Relaxed structures from a DFT study of an adlayer of CO on Ru(10-15)

They can include metastable forms and reference structures, such as a clean host or a free molecule. Learned potentials proposed many of the starting structures, and made any amorphous part.

A slab (CORu80), relaxed in rev-vdW-DF2 with the first 40 atoms held:
82
Lattice="12.5651 0 0 -1.1695 10.7792 0 0 0 25" pbc="T T F"
Ru 6.883 0.747 6
Ru 6.591 3.442 6
Ru 6.299 6.136 6
Ru 6.006 8.831 6
Ru 0.308 0.034 6.134
Ru 0.016 2.728 6.134
Ru -0.276 5.423 6.134
Ru -0.569 8.118 6.134
Ru 4.544 1.856 6.803
Ru 4.252 4.551 6.803
Ru 3.96 7.246 6.803
Ru 3.667 9.941 6.803
Ru 10.535 1.143 6.937
Ru 10.242 3.838 6.937
Ru 9.95 6.533 6.937
Ru 9.657 9.227 6.937
Ru 2.498 0.271 7.607
Ru 2.205 2.966 7.607
Ru 1.913 5.661 7.607
Ru 1.621 8.355 7.607
Ru 8.196 2.252 7.741
Ru 7.903 4.947 7.741
Ru 7.611 7.642 7.741
Ru 7.318 10.337 7.741
Ru 0.159 1.381 8.411
Ru -0.134 4.075 8.411
Ru -0.426 6.77 8.411
Ru -0.718 9.465 8.411
Ru 6.149 0.667 8.544
Ru 5.857 3.362 8.544
Ru 5.564 6.057 8.544
Ru 5.272 8.752 8.544
Ru 10.385 2.49 9.214
Ru 10.092 5.185 9.214
Ru 9.8 7.88 9.214
Ru 9.508 10.574 9.214
Ru 3.81 1.777 9.348
Ru 3.518 4.471 9.348
Ru 3.225 7.166 9.348
Ru 2.933 9.861 9.348
Ru 8.348 0.906 10.006
Ru 8.056 3.601 10.007
Ru 7.764 6.295 10.006
Ru 7.471 8.991 10.007
Ru 1.76 0.191 10.111
Ru 1.475 2.886 10.116
Ru 1.175 5.579 10.111
Ru 0.893 8.276 10.114
Ru 5.999 2.022 10.802
Ru 5.709 4.703 10.802
Ru 5.413 7.403 10.791
Ru 5.12 10.101 10.791
Ru 11.97 1.299 10.935
Ru 11.675 3.993 10.935
Ru 11.382 6.691 10.935
Ru 11.092 9.382 10.934
Ru 3.905 0.415 11.618
Ru 3.631 3.12 11.647
Ru 3.317 5.822 11.617
Ru 9.63 2.404 11.74
Ru 9.337 5.107 11.74
Ru 9.042 7.798 11.74
Ru 3.053 8.511 11.656
Ru 8.753 10.492 11.738
Ru 1.582 1.534 12.32
Ru 1.287 4.228 12.32
Ru 0.991 6.925 12.322
Ru 0.701 9.615 12.323
Ru 7.56 0.809 12.461
Ru 7.3 3.519 12.503
Ru 6.973 6.224 12.461
Ru 6.666 8.903 12.466
Ru 11.883 2.651 13.082
Ru 11.596 5.349 13.079
Ru 11.297 8.044 13.081
Ru 11.013 10.738 13.079
Ru 4.74 7.323 13.223
Ru 4.447 10.034 13.223
Ru 5.338 1.909 13.265
Ru 5.038 4.67 13.264
C 6.089 3.395 14.512
O 6.468 3.425 15.64

A slab (CORu80), relaxed in rev-vdW-DF2 with the first 40 atoms held:
82
Lattice="12.5651 0 0 -1.1695 10.7792 0 0 0 25" pbc="T T F"
Ru 6.883 0.747 6
Ru 6.591 3.442 6
Ru 6.299 6.136 6
Ru 6.006 8.831 6
Ru 0.308 0.034 6.134
Ru 0.016 2.728 6.134
Ru -0.276 5.423 6.134
Ru -0.569 8.118 6.134
Ru 4.544 1.856 6.803
Ru 4.252 4.551 6.803
Ru 3.96 7.246 6.803
Ru 3.667 9.941 6.803
Ru 10.535 1.143 6.937
Ru 10.242 3.838 6.937
Ru 9.95 6.533 6.937
Ru 9.657 9.227 6.937
Ru 2.498 0.271 7.607
Ru 2.205 2.966 7.607
Ru 1.913 5.661 7.607
Ru 1.621 8.355 7.607
Ru 8.196 2.252 7.741
Ru 7.903 4.947 7.741
Ru 7.611 7.642 7.741
Ru 7.318 10.337 7.741
Ru 0.159 1.381 8.411
Ru -0.134 4.075 8.411
Ru -0.426 6.77 8.411
Ru -0.718 9.465 8.411
Ru 6.149 0.667 8.544
Ru 5.857 3.362 8.544
Ru 5.564 6.057 8.544
Ru 5.272 8.752 8.544
Ru 10.385 2.49 9.214
Ru 10.092 5.185 9.214
Ru 9.8 7.88 9.214
Ru 9.508 10.574 9.214
Ru 3.81 1.777 9.348
Ru 3.518 4.471 9.348
Ru 3.225 7.166 9.348
Ru 2.933 9.861 9.348
Ru 8.332 0.901 10.006
Ru 8.031 3.599 9.997
Ru 7.747 6.297 10.005
Ru 7.467 8.99 10.004
Ru 1.771 0.194 10.118
Ru 1.474 2.885 10.117
Ru 1.181 5.582 10.116
Ru 0.891 8.273 10.117
Ru 6.012 2.026 10.805
Ru 5.716 4.701 10.806
Ru 5.41 7.412 10.798
Ru 5.117 10.09 10.803
Ru 11.974 1.309 10.949
Ru 11.688 3.994 10.94
Ru 11.393 6.679 10.948
Ru 11.09 9.383 10.937
Ru 3.939 0.423 11.648
Ru 3.634 3.12 11.645
Ru 3.055 8.517 11.64
Ru 9.655 2.353 11.725
Ru 9.35 5.162 11.725
Ru 3.341 5.815 11.655
Ru 9.039 7.796 11.733
Ru 8.747 10.493 11.731
Ru 1.569 1.533 12.338
Ru 1.293 4.23 12.323
Ru 0.986 6.917 12.338
Ru 0.692 9.619 12.324
Ru 7.535 0.787 12.477
Ru 6.942 6.239 12.475
Ru 6.684 8.906 12.472
Ru 7.305 3.522 12.611
Ru 11.898 2.665 13.131
Ru 11.606 5.338 13.131
Ru 11.309 8.057 13.086
Ru 11.019 10.725 13.087
Ru 5.325 1.945 13.23
C 9.295 3.735 13.192
Ru 5.033 4.635 13.233
Ru 4.726 7.33 13.232
Ru 4.44 10.023 13.238
O 10.204 3.832 14.129

A slab (CORu80), relaxed in rev-vdW-DF2 with the first 40 atoms held:
82
Lattice="12.5651 0 0 -1.1695 10.7792 0 0 0 25" pbc="T T F"
Ru 6.883 0.747 6
Ru 6.591 3.442 6
Ru 6.299 6.136 6
Ru 6.006 8.831 6
Ru 0.308 0.034 6.134
Ru 0.016 2.728 6.134
Ru -0.276 5.423 6.134
Ru -0.569 8.118 6.134
Ru 4.544 1.856 6.803
Ru 4.252 4.551 6.803
Ru 3.96 7.246 6.803
Ru 3.667 9.941 6.803
Ru 10.535 1.143 6.937
Ru 10.242 3.838 6.937
Ru 9.95 6.533 6.937
Ru 9.657 9.227 6.937
Ru 2.498 0.271 7.607
Ru 2.205 2.966 7.607
Ru 1.913 5.661 7.607
Ru 1.621 8.355 7.607
Ru 8.196 2.252 7.741
Ru 7.903 4.947 7.741
Ru 7.611 7.642 7.741
Ru 7.318 10.337 7.741
Ru 0.159 1.381 8.411
Ru -0.134 4.075 8.411
Ru -0.426 6.77 8.411
Ru -0.718 9.465 8.411
Ru 6.149 0.667 8.544
Ru 5.857 3.362 8.544
Ru 5.564 6.057 8.544
Ru 5.272 8.752 8.544
Ru 10.385 2.49 9.214
Ru 10.092 5.185 9.214
Ru 9.8 7.88 9.214
Ru 9.508 10.574 9.214
Ru 3.81 1.777 9.348
Ru 3.518 4.471 9.348
Ru 3.225 7.166 9.348
Ru 2.933 9.861 9.348
Ru 8.347 0.909 10.018
Ru 8.054 3.603 10.008
Ru 7.763 6.294 10.009
Ru 7.471 8.987 10.018
Ru 1.764 0.193 10.11
Ru 1.477 2.885 10.114
Ru 1.184 5.582 10.113
Ru 0.888 8.274 10.11
Ru 5.997 2.006 10.793
Ru 5.708 4.71 10.795
Ru 5.41 7.413 10.793
Ru 5.128 10.1 10.759
Ru 11.965 1.299 10.935
Ru 11.677 3.995 10.936
Ru 11.381 6.688 10.936
Ru 11.093 9.383 10.936
Ru 3.916 0.43 11.631
Ru 3.04 8.505 11.632
Ru 9.624 2.408 11.744
Ru 3.637 3.115 11.655
Ru 9.338 5.103 11.74
Ru 3.343 5.822 11.655
Ru 9.04 7.796 11.744
Ru 8.75 10.493 11.74
Ru 1.57 1.533 12.325
Ru 1.292 4.228 12.322
Ru 0.988 6.923 12.325
Ru 0.717 9.619 12.315
Ru 7.557 0.824 12.468
Ru 7.252 3.509 12.468
Ru 6.959 6.215 12.467
Ru 6.68 8.902 12.468
Ru 11.885 2.654 13.08
Ru 11.596 5.347 13.08
Ru 11.305 8.045 13.082
Ru 11.012 10.736 13.081
Ru 5.313 1.956 13.232
Ru 5.028 4.636 13.228
Ru 4.732 7.315 13.232
Ru 4.439 10.025 13.317
C 4.917 10.071 15.144
O 5.211 10.1 16.267

A slab (CORu80), relaxed in rev-vdW-DF2 with the first 40 atoms held:
82
Lattice="12.5651 0 0 -1.1695 10.7792 0 0 0 25" pbc="T T F"
Ru 6.883 0.747 6
Ru 6.591 3.442 6
Ru 6.299 6.136 6
Ru 6.006 8.831 6
Ru 0.308 0.034 6.134
Ru 0.016 2.728 6.134
Ru -0.276 5.423 6.134
Ru -0.569 8.118 6.134
Ru 4.544 1.856 6.803
Ru 4.252 4.551 6.803
Ru 3.96 7.246 6.803
Ru 3.667 9.941 6.803
Ru 10.535 1.143 6.937
Ru 10.242 3.838 6.937
Ru 9.95 6.533 6.937
Ru 9.657 9.227 6.937
Ru 2.498 0.271 7.607
Ru 2.205 2.966 7.607
Ru 1.913 5.661 7.607
Ru 1.621 8.355 7.607
Ru 8.196 2.252 7.741
Ru 7.903 4.947 7.741
Ru 7.611 7.642 7.741
Ru 7.318 10.337 7.741
Ru 0.159 1.381 8.411
Ru -0.134 4.075 8.411
Ru -0.426 6.77 8.411
Ru -0.718 9.465 8.411
Ru 6.149 0.667 8.544
Ru 5.857 3.362 8.544
Ru 5.564 6.057 8.544
Ru 5.272 8.752 8.544
Ru 10.385 2.49 9.214
Ru 10.092 5.185 9.214
Ru 9.8 7.88 9.214
Ru 9.508 10.574 9.214
Ru 3.81 1.777 9.348
Ru 3.518 4.471 9.348
Ru 3.225 7.166 9.348
Ru 2.933 9.861 9.348
Ru 8.345 0.908 10.006
Ru 8.056 3.601 10.01
Ru 7.764 6.295 10.01
Ru 7.468 8.988 10.005
Ru 1.761 0.19 10.115
Ru 1.477 2.884 10.12
Ru 1.185 5.581 10.115
Ru 0.892 8.277 10.12
Ru 6.003 2.015 10.795
Ru 5.709 4.71 10.796
Ru 5.418 7.406 10.797
Ru 5.126 10.1 10.795
Ru 11.971 1.31 10.919
Ru 11.673 3.998 10.947
Ru 11.381 6.683 10.947
Ru 11.096 9.373 10.919
Ru 3.925 0.425 11.647
Ru 3.632 3.122 11.646
Ru 3.345 5.816 11.643
Ru 3.048 8.51 11.647
Ru 9.636 2.401 11.728
Ru 9.333 5.103 11.745
Ru 9.049 7.806 11.729
Ru 8.747 10.492 11.732
Ru 1.589 1.545 12.322
Ru 1.285 4.229 12.324
Ru 0.993 6.922 12.324
Ru 0.713 9.61 12.322
Ru 7.551 0.82 12.47
Ru 7.254 3.517 12.47
Ru 6.965 6.208 12.471
Ru 6.673 8.906 12.47
Ru 11.897 2.654 13.089
Ru 11.597 5.349 13.089
Ru 11.311 8.044 13.088
Ru 5.32 1.941 13.229
Ru 5.03 4.635 13.231
Ru 4.737 7.332 13.231
Ru 4.445 10.025 13.229
Ru 11.018 10.739 13.151
C 11.035 10.743 15.042
O 11.036 10.744 16.203

A slab (CORu80), relaxed in rev-vdW-DF2 with the first 40 atoms held:
82
Lattice="12.5651 0 0 -1.1695 10.7792 0 0 0 25" pbc="T T F"
Ru 6.883 0.747 6
Ru 6.591 3.442 6
Ru 6.299 6.136 6
Ru 6.006 8.831 6
Ru 0.308 0.034 6.134
Ru 0.016 2.728 6.134
Ru -0.276 5.423 6.134
Ru -0.569 8.118 6.134
Ru 4.544 1.856 6.803
Ru 4.252 4.551 6.803
Ru 3.96 7.246 6.803
Ru 3.667 9.941 6.803
Ru 10.535 1.143 6.937
Ru 10.242 3.838 6.937
Ru 9.95 6.533 6.937
Ru 9.657 9.227 6.937
Ru 2.498 0.271 7.607
Ru 2.205 2.966 7.607
Ru 1.913 5.661 7.607
Ru 1.621 8.355 7.607
Ru 8.196 2.252 7.741
Ru 7.903 4.947 7.741
Ru 7.611 7.642 7.741
Ru 7.318 10.337 7.741
Ru 0.159 1.381 8.411
Ru -0.134 4.075 8.411
Ru -0.426 6.77 8.411
Ru -0.718 9.465 8.411
Ru 6.149 0.667 8.544
Ru 5.857 3.362 8.544
Ru 5.564 6.057 8.544
Ru 5.272 8.752 8.544
Ru 10.385 2.49 9.214
Ru 10.092 5.185 9.214
Ru 9.8 7.88 9.214
Ru 9.508 10.574 9.214
Ru 3.81 1.777 9.348
Ru 3.518 4.471 9.348
Ru 3.225 7.166 9.348
Ru 2.933 9.861 9.348
Ru 8.346 0.908 10.009
Ru 8.058 3.602 10.009
Ru 7.763 6.293 10.009
Ru 7.471 8.991 10.008
Ru 1.766 0.195 10.117
Ru 1.477 2.884 10.114
Ru 1.185 5.583 10.114
Ru 0.889 8.272 10.117
Ru 6.003 2.016 10.794
Ru 5.709 4.71 10.795
Ru 5.417 7.405 10.795
Ru 5.124 10.099 10.795
Ru 11.961 1.305 10.931
Ru 11.677 3.994 10.94
Ru 11.378 6.68 10.932
Ru 11.092 9.384 10.951
Ru 3.929 0.426 11.646
Ru 3.635 3.121 11.644
Ru 3.343 5.815 11.644
Ru 3.052 8.511 11.645
Ru 9.635 2.405 11.743
Ru 9.341 5.107 11.743
Ru 9.04 7.79 11.724
Ru 8.746 10.499 11.723
Ru 1.594 1.548 12.327
Ru 1.287 4.228 12.319
Ru 1.012 6.912 12.328
Ru 0.711 9.62 12.321
Ru 7.55 0.821 12.468
Ru 7.254 3.514 12.471
Ru 6.964 6.21 12.468
Ru 6.669 8.905 12.471
Ru 11.893 2.665 13.085
Ru 11.603 5.337 13.085
Ru 11.318 8.092 13.122
Ru 11.034 10.694 13.125
Ru 5.321 1.942 13.23
Ru 5.029 4.635 13.23
Ru 4.737 7.329 13.23
Ru 4.445 10.027 13.23
C 10.415 9.301 14.531
O 9.854 9.248 15.563

A slab (C4O4Ru80), relaxed in rev-vdW-DF2 with the first 40 atoms held:
88
Lattice="12.5651 0 0 -1.1695 10.7792 0 0 0 25" pbc="T T F"
Ru 6.883 0.747 6
Ru 6.591 3.442 6
Ru 6.299 6.136 6
Ru 6.006 8.831 6
Ru 0.308 0.034 6.134
Ru 0.016 2.728 6.134
Ru -0.276 5.423 6.134
Ru -0.569 8.118 6.134
Ru 4.544 1.856 6.803
Ru 4.252 4.551 6.803
Ru 3.96 7.246 6.803
Ru 3.667 9.941 6.803
Ru 10.535 1.143 6.937
Ru 10.242 3.838 6.937
Ru 9.95 6.533 6.937
Ru 9.657 9.227 6.937
Ru 2.498 0.271 7.607
Ru 2.205 2.966 7.607
Ru 1.913 5.661 7.607
Ru 1.621 8.355 7.607
Ru 8.196 2.252 7.741
Ru 7.903 4.947 7.741
Ru 7.611 7.642 7.741
Ru 7.318 10.337 7.741
Ru 0.159 1.381 8.411
Ru -0.134 4.075 8.411
Ru -0.426 6.77 8.411
Ru -0.718 9.465 8.411
Ru 6.149 0.667 8.544
Ru 5.857 3.362 8.544
Ru 5.564 6.057 8.544
Ru 5.272 8.752 8.544
Ru 10.385 2.49 9.214
Ru 10.092 5.185 9.214
Ru 9.8 7.88 9.214
Ru 9.508 10.574 9.214
Ru 3.81 1.777 9.348
Ru 3.518 4.471 9.348
Ru 3.225 7.166 9.348
Ru 2.933 9.861 9.348
Ru 8.35 0.903 10.009
Ru 8.056 3.599 10.018
Ru 7.766 6.298 10.02
Ru 7.468 8.992 10.008
Ru 1.765 0.187 10.117
Ru 1.471 2.89 10.12
Ru 1.173 5.576 10.118
Ru 0.888 8.28 10.118
Ru 5.999 2.033 10.79
Ru 5.709 4.71 10.772
Ru 5.416 7.385 10.793
Ru 5.127 10.1 10.784
Ru 11.668 3.991 10.92
Ru 11.08 9.383 10.918
Ru 11.972 1.299 10.959
Ru 11.386 6.69 10.959
Ru 3.92 0.429 11.633
Ru 3.631 3.119 11.619
Ru 3.332 5.821 11.601
Ru 3.046 8.504 11.639
Ru 9.625 2.417 11.727
Ru 9.335 5.094 11.724
Ru 9.038 7.806 11.726
Ru 8.758 10.481 11.72
Ru 1.588 1.534 12.324
Ru 1.331 4.233 12.329
Ru 0.996 6.929 12.324
Ru 0.738 9.62 12.333
Ru 7.538 0.818 12.465
Ru 7.299 3.511 12.464
Ru 6.986 6.218 12.47
Ru 6.669 8.905 12.463
Ru 12.202 0.009 13.126
Ru 11.915 2.611 13.129
Ru 11.612 5.395 13.127
Ru 11.328 7.999 13.128
Ru 4.434 10.026 13.205
Ru 5.335 1.899 13.269
Ru 4.732 7.381 13.272
Ru 4.999 4.626 13.389
C 11.283 1.216 14.523
C 10.696 6.605 14.523
C 5.421 3.345 14.819
C 4.775 5.945 14.824
O 10.706 1.163 15.544
O 10.115 6.55 15.541
O 5.581 3.039 15.945
O 4.642 6.276 15.947

A slab (C4O4Ru80), relaxed in rev-vdW-DF2 with the first 40 atoms held:
88
Lattice="12.5651 0 0 -1.1695 10.7792 0 0 0 25" pbc="T T F"
Ru 6.883 0.747 6
Ru 6.591 3.442 6
Ru 6.299 6.136 6
Ru 6.006 8.831 6
Ru 0.308 0.034 6.134
Ru 0.016 2.728 6.134
Ru -0.276 5.423 6.134
Ru -0.569 8.118 6.134
Ru 4.544 1.856 6.803
Ru 4.252 4.551 6.803
Ru 3.96 7.246 6.803
Ru 3.667 9.941 6.803
Ru 10.535 1.143 6.937
Ru 10.242 3.838 6.937
Ru 9.95 6.533 6.937
Ru 9.657 9.227 6.937
Ru 2.498 0.271 7.607
Ru 2.205 2.966 7.607
Ru 1.913 5.661 7.607
Ru 1.621 8.355 7.607
Ru 8.196 2.252 7.741
Ru 7.903 4.947 7.741
Ru 7.611 7.642 7.741
Ru 7.318 10.337 7.741
Ru 0.159 1.381 8.411
Ru -0.134 4.075 8.411
Ru -0.426 6.77 8.411
Ru -0.718 9.465 8.411
Ru 6.149 0.667 8.544
Ru 5.857 3.362 8.544
Ru 5.564 6.057 8.544
Ru 5.272 8.752 8.544
Ru 10.385 2.49 9.214
Ru 10.092 5.185 9.214
Ru 9.8 7.88 9.214
Ru 9.508 10.574 9.214
Ru 3.81 1.777 9.348
Ru 3.518 4.471 9.348
Ru 3.225 7.166 9.348
Ru 2.933 9.861 9.348
Ru 8.324 0.904 9.996
Ru 8.034 3.596 10.019
Ru 7.761 6.295 10.017
Ru 7.448 8.991 10.018
Ru 1.769 0.19 10.121
Ru 1.473 2.887 10.118
Ru 1.176 5.576 10.12
Ru 0.89 8.282 10.123
Ru 6.003 2.015 10.802
Ru 5.705 4.726 10.757
Ru 5.412 7.385 10.76
Ru 5.13 10.102 10.799
Ru 11.983 1.3 10.948
Ru 11.682 3.975 10.941
Ru 11.091 9.401 10.941
Ru 11.385 6.688 10.954
Ru 3.623 3.121 11.644
Ru 3.337 5.821 11.617
Ru 3.051 8.507 11.639
Ru 3.933 0.425 11.659
Ru 9.644 2.469 11.722
Ru 9.32 5.094 11.718
Ru 9.029 7.803 11.714
Ru 8.777 10.435 11.723
Ru 1.579 1.532 12.329
Ru 1.306 4.217 12.341
Ru 1 6.926 12.329
Ru 0.702 9.633 12.347
Ru 7.238 3.543 12.469
Ru 6.969 6.211 12.475
Ru 6.66 8.873 12.469
Ru 7.587 0.825 12.612
Ru 11.895 2.635 13.138
Ru 11.613 5.397 13.126
Ru 11.328 7.996 13.127
Ru 11.016 10.754 13.136
C 9.576 1.041 13.189
Ru 5.318 1.918 13.232
Ru 4.436 10.05 13.229
Ru 4.994 4.618 13.311
Ru 4.71 7.342 13.317
O 10.496 1.143 14.117
C 10.678 6.595 14.514
C 5.473 4.337 15.124
C 5.149 7.65 15.138
O 10.083 6.543 15.527
O 5.756 4.185 16.238
O 5.413 7.821 16.252

A slab (C4O4Ru80), relaxed in rev-vdW-DF2 with the first 40 atoms held:
88
Lattice="12.5651 0 0 -1.1695 10.7792 0 0 0 25" pbc="T T F"
Ru 6.883 0.747 6
Ru 6.591 3.442 6
Ru 6.299 6.136 6
Ru 6.006 8.831 6
Ru 0.308 0.034 6.134
Ru 0.016 2.728 6.134
Ru -0.276 5.423 6.134
Ru -0.569 8.118 6.134
Ru 4.544 1.856 6.803
Ru 4.252 4.551 6.803
Ru 3.96 7.246 6.803
Ru 3.667 9.941 6.803
Ru 10.535 1.143 6.937
Ru 10.242 3.838 6.937
Ru 9.95 6.533 6.937
Ru 9.657 9.227 6.937
Ru 2.498 0.271 7.607
Ru 2.205 2.966 7.607
Ru 1.913 5.661 7.607
Ru 1.621 8.355 7.607
Ru 8.196 2.252 7.741
Ru 7.903 4.947 7.741
Ru 7.611 7.642 7.741
Ru 7.318 10.337 7.741
Ru 0.159 1.381 8.411
Ru -0.134 4.075 8.411
Ru -0.426 6.77 8.411
Ru -0.718 9.465 8.411
Ru 6.149 0.667 8.544
Ru 5.857 3.362 8.544
Ru 5.564 6.057 8.544
Ru 5.272 8.752 8.544
Ru 10.385 2.49 9.214
Ru 10.092 5.185 9.214
Ru 9.8 7.88 9.214
Ru 9.508 10.574 9.214
Ru 3.81 1.777 9.348
Ru 3.518 4.471 9.348
Ru 3.225 7.166 9.348
Ru 2.933 9.861 9.348
Ru 8.346 0.908 10.018
Ru 8.057 3.604 10.009
Ru 7.761 6.293 10.008
Ru 7.476 8.989 10.019
Ru 1.76 0.196 10.119
Ru 1.472 2.881 10.119
Ru 1.18 5.586 10.117
Ru 0.884 8.271 10.12
Ru 6.004 1.997 10.791
Ru 5.709 4.709 10.785
Ru 5.414 7.424 10.791
Ru 5.123 10.099 10.773
Ru 11.956 1.299 10.918
Ru 11.372 6.684 10.92
Ru 11.679 3.997 10.959
Ru 11.1 9.381 10.959
Ru 3.919 0.428 11.613
Ru 3.627 3.118 11.635
Ru 3.337 5.818 11.635
Ru 3.043 8.506 11.608
Ru 9.624 2.396 11.727
Ru 9.342 5.114 11.718
Ru 9.039 7.787 11.727
Ru 8.749 10.503 11.725
Ru 1.607 1.539 12.334
Ru 1.296 4.231 12.323
Ru 1.026 6.926 12.333
Ru 0.72 9.62 12.318
Ru 7.584 0.83 12.465
Ru 7.244 3.513 12.466
Ru 6.958 6.209 12.461
Ru 6.701 8.901 12.469
Ru 11.902 2.704 13.125
Ru 11.625 5.306 13.129
Ru 11.322 8.088 13.126
Ru 11.038 10.688 13.127
Ru 5.021 4.635 13.207
Ru 5.316 1.987 13.268
Ru 4.742 7.284 13.269
Ru 4.412 10.023 13.395
C 10.983 3.912 14.52
C 10.439 9.339 14.544
C 5.561 0.582 14.832
C 4.615 8.703 14.833
O 10.406 3.864 15.541
O 9.897 9.23 15.58
O 5.554 0.918 15.961
O 4.643 8.366 15.962

A slab (C4O4Ru80), relaxed in rev-vdW-DF2 with the first 40 atoms held:
88
Lattice="12.5651 0 0 -1.1695 10.7792 0 0 0 25" pbc="T T F"
Ru 6.883 0.747 6
Ru 6.591 3.442 6
Ru 6.299 6.136 6
Ru 6.006 8.831 6
Ru 0.308 0.034 6.134
Ru 0.016 2.728 6.134
Ru -0.276 5.423 6.134
Ru -0.569 8.118 6.134
Ru 4.544 1.856 6.803
Ru 4.252 4.551 6.803
Ru 3.96 7.246 6.803
Ru 3.667 9.941 6.803
Ru 10.535 1.143 6.937
Ru 10.242 3.838 6.937
Ru 9.95 6.533 6.937
Ru 9.657 9.227 6.937
Ru 2.498 0.271 7.607
Ru 2.205 2.966 7.607
Ru 1.913 5.661 7.607
Ru 1.621 8.355 7.607
Ru 8.196 2.252 7.741
Ru 7.903 4.947 7.741
Ru 7.611 7.642 7.741
Ru 7.318 10.337 7.741
Ru 0.159 1.381 8.411
Ru -0.134 4.075 8.411
Ru -0.426 6.77 8.411
Ru -0.718 9.465 8.411
Ru 6.149 0.667 8.544
Ru 5.857 3.362 8.544
Ru 5.564 6.057 8.544
Ru 5.272 8.752 8.544
Ru 10.385 2.49 9.214
Ru 10.092 5.185 9.214
Ru 9.8 7.88 9.214
Ru 9.508 10.574 9.214
Ru 3.81 1.777 9.348
Ru 3.518 4.471 9.348
Ru 3.225 7.166 9.348
Ru 2.933 9.861 9.348
Ru 8.325 0.904 9.998
Ru 8.039 3.599 10.012
Ru 7.761 6.293 10.011
Ru 7.45 8.99 10.016
Ru 1.763 0.191 10.119
Ru 1.474 2.89 10.123
Ru 1.168 5.573 10.12
Ru 0.89 8.283 10.122
Ru 6.009 2.015 10.811
Ru 5.696 4.719 10.797
Ru 5.413 7.397 10.758
Ru 5.129 10.105 10.797
Ru 11.988 1.3 10.948
Ru 11.681 3.976 10.942
Ru 11.092 9.399 10.94
Ru 11.386 6.692 10.952
Ru 3.915 0.412 11.629
Ru 3.31 5.823 11.597
Ru 3.056 8.514 11.636
Ru 9.646 2.464 11.724
Ru 3.633 3.129 11.655
Ru 9.323 5.099 11.718
Ru 9.033 7.803 11.71
Ru 8.781 10.434 11.722
Ru 1.591 1.536 12.325
Ru 1.294 4.213 12.345
Ru 1.001 6.933 12.325
Ru 0.7 9.629 12.347
Ru 7.269 3.55 12.494
Ru 6.978 6.221 12.465
Ru 6.66 8.876 12.472
Ru 7.603 0.806 12.601
Ru 11.896 2.631 13.137
Ru 11.612 5.401 13.123
Ru 11.324 7.997 13.129
Ru 11.022 10.757 13.134
C 9.584 1.037 13.192
Ru 4.445 10.048 13.226
Ru 5.345 1.902 13.269
Ru 5 4.651 13.271
Ru 4.72 7.314 13.3
O 10.499 1.129 14.123
C 10.676 6.594 14.517
C 5.978 3.454 14.567
C 5.158 7.283 15.147
O 10.085 6.543 15.531
O 6.372 3.389 15.684
O 5.429 7.269 16.272

A slab (C8O8Ru80), relaxed in rev-vdW-DF2 with the first 40 atoms held:
96
Lattice="12.5651 0 0 -1.1695 10.7792 0 0 0 25" pbc="T T F"
Ru 6.883 0.747 6
Ru 6.591 3.442 6
Ru 6.299 6.136 6
Ru 6.006 8.831 6
Ru 0.308 0.034 6.134
Ru 0.016 2.728 6.134
Ru -0.276 5.423 6.134
Ru -0.569 8.118 6.134
Ru 4.544 1.856 6.803
Ru 4.252 4.551 6.803
Ru 3.96 7.246 6.803
Ru 3.667 9.941 6.803
Ru 10.535 1.143 6.937
Ru 10.242 3.838 6.937
Ru 9.95 6.533 6.937
Ru 9.657 9.227 6.937
Ru 2.498 0.271 7.607
Ru 2.205 2.966 7.607
Ru 1.913 5.661 7.607
Ru 1.621 8.355 7.607
Ru 8.196 2.252 7.741
Ru 7.903 4.947 7.741
Ru 7.611 7.642 7.741
Ru 7.318 10.337 7.741
Ru 0.159 1.381 8.411
Ru -0.134 4.075 8.411
Ru -0.426 6.77 8.411
Ru -0.718 9.465 8.411
Ru 6.149 0.667 8.544
Ru 5.857 3.362 8.544
Ru 5.564 6.057 8.544
Ru 5.272 8.752 8.544
Ru 10.385 2.49 9.214
Ru 10.092 5.185 9.214
Ru 9.8 7.88 9.214
Ru 9.508 10.574 9.214
Ru 3.81 1.777 9.348
Ru 3.518 4.471 9.348
Ru 3.225 7.166 9.348
Ru 2.933 9.861 9.348
Ru 8.354 0.905 10.027
Ru 8.053 3.597 10.019
Ru 7.767 6.297 10.016
Ru 7.47 8.992 10.026
Ru 1.757 0.192 10.13
Ru 1.462 2.883 10.128
Ru 1.177 5.581 10.125
Ru 0.878 8.277 10.129
Ru 5.996 2.012 10.77
Ru 5.704 4.707 10.764
Ru 5.411 7.41 10.772
Ru 5.122 10.099 10.76
Ru 11.973 1.3 10.927
Ru 11.671 3.992 10.944
Ru 11.379 6.687 10.944
Ru 11.093 9.376 10.921
Ru 3.916 0.422 11.632
Ru 3.614 3.126 11.584
Ru 3.341 5.814 11.632
Ru 3.03 8.504 11.588
Ru 9.621 2.413 11.715
Ru 9.308 5.096 11.718
Ru 9.039 7.792 11.709
Ru 8.725 10.487 11.786
Ru 1.626 1.568 12.337
Ru 1.296 4.225 12.334
Ru 1.003 6.932 12.334
Ru 0.745 9.601 12.338
Ru 7.554 0.842 12.479
Ru 7.258 3.514 12.46
Ru 6.99 6.213 12.471
Ru 6.662 8.886 12.467
Ru 11.938 2.721 13.12
Ru 11.365 7.986 13.119
Ru 11.562 5.343 13.215
Ru 11.021 10.735 13.176
Ru 5.281 1.922 13.327
Ru 5.005 4.649 13.322
Ru 4.707 7.307 13.328
Ru 4.41 10.036 13.324
C 9.181 10.399 13.915
C 10.673 6.675 14.55
C 11.008 3.854 14.565
C 6.078 0.661 14.766
C 4.873 3.255 14.831
C 5.526 6.057 14.757
C 4.321 8.653 14.838
C 0.367 0.113 14.93
O 8.518 10.231 14.871
O 10.452 3.671 15.579
O 10.069 6.733 15.551
O 6.525 0.712 15.85
O 5.987 6.097 15.836
O 0.791 0.199 15.998
O 4.569 3.233 15.962
O 4.045 8.616 15.977
